Relaxed crystal structures

W2C (P-31m), relaxed in r2SCAN:
{"group": "P-31m", "cell": {"a": 5.232, "c": 4.746}, "sites": [["W", "6k", 0.332, 0, 0.2477], ["C", "1a", 0, 0, 0], ["C", "2d", "1/3", "2/3", 0.5]]}

W (P63/mmc), no spin, relaxed in r2SCAN:
{"group": "P6_3/mmc", "cell": {"a": 2.759, "c": 4.964}, "sites": [["W", "2c", "1/3", "2/3", 0.25]]}

W2Re (I4/mmm), relaxed in r2SCAN:
{"group": "I4/mmm", "cell": {"a": 3.148, "c": 9.438}, "sites": [["Re", "2a", 0, 0, 0], ["W", "4e", 0, 0, 0.3326]]}

W2P (P4/nmm), relaxed in LDA:
{"group": "P4/nmm", "origin": 2, "cell": {"a": 3.143, "c": 8.64}, "sites": [["P", "2c", 0.25, 0.25, 0.0903], ["W", "2c", 0.25, 0.25, 0.7876], ["W", "2c", 0.25, 0.25, 0.4178]]}

W2Os (P42/mnm), relaxed in r2SCAN:
{"group": "P4_2/mnm", "cell": {"a": 9.662, "c": 4.966}, "sites": [["W", "4f", 0.3962, 0.3962, 0], ["W", "8i", 0.1306, 0.4623, 0], ["W", "8j", 0.1799, 0.1799, 0.2507], ["Os", "2a", 0, 0, 0], ["Os", "8i", 0.0694, 0.7369, 0]]}

W2Pt (P4/nmm), relaxed in LDA:
{"group": "P4/nmm", "origin": 2, "cell": {"a": 3.232, "c": 8.748}, "sites": [["Pt", "2c", 0.25, 0.25, 0.0841], ["W", "2c", 0.25, 0.25, 0.7619], ["W", "2c", 0.25, 0.25, 0.4127]]}

W2Al (P4/nmm), relaxed in r2SCAN:
{"group": "P4/nmm", "origin": 2, "cell": {"a": 3.214, "c": 9.021}, "sites": [["Al", "2c", 0.25, 0.25, 0.0819], ["W", "2c", 0.25, 0.25, 0.7508], ["W", "2c", 0.25, 0.25, 0.4087]]}

W2Si (P4/mmm), relaxed in r2SCAN:
{"group": "P4/mmm", "cell": {"a": 3.187, "c": 17.36}, "sites": [["W", "1a", 0, 0, 0], ["Si", "2h", 0.5, 0.5, 0.0749], ["Si", "2g", 0, 0, 0.1531], ["W", "2h", 0.5, 0.5, 0.2254], ["W", "2g", 0, 0, 0.3192], ["W", "2h", 0.5, 0.5, 0.4091], ["W", "1b", 0, 0, 0.5]]}

W2Ge (P4/mmm), relaxed in r2SCAN:
{"group": "P4/mmm", "cell": {"a": 3.234, "c": 17.747}, "sites": [["W", "1a", 0, 0, 0], ["Ge", "2h", 0.5, 0.5, 0.0764], ["Ge", "2g", 0, 0, 0.1619], ["W", "2h", 0.5, 0.5, 0.234], ["W", "2g", 0, 0, 0.3252], ["W", "2h", 0.5, 0.5, 0.4119], ["W", "1b", 0, 0, 0.5]]}
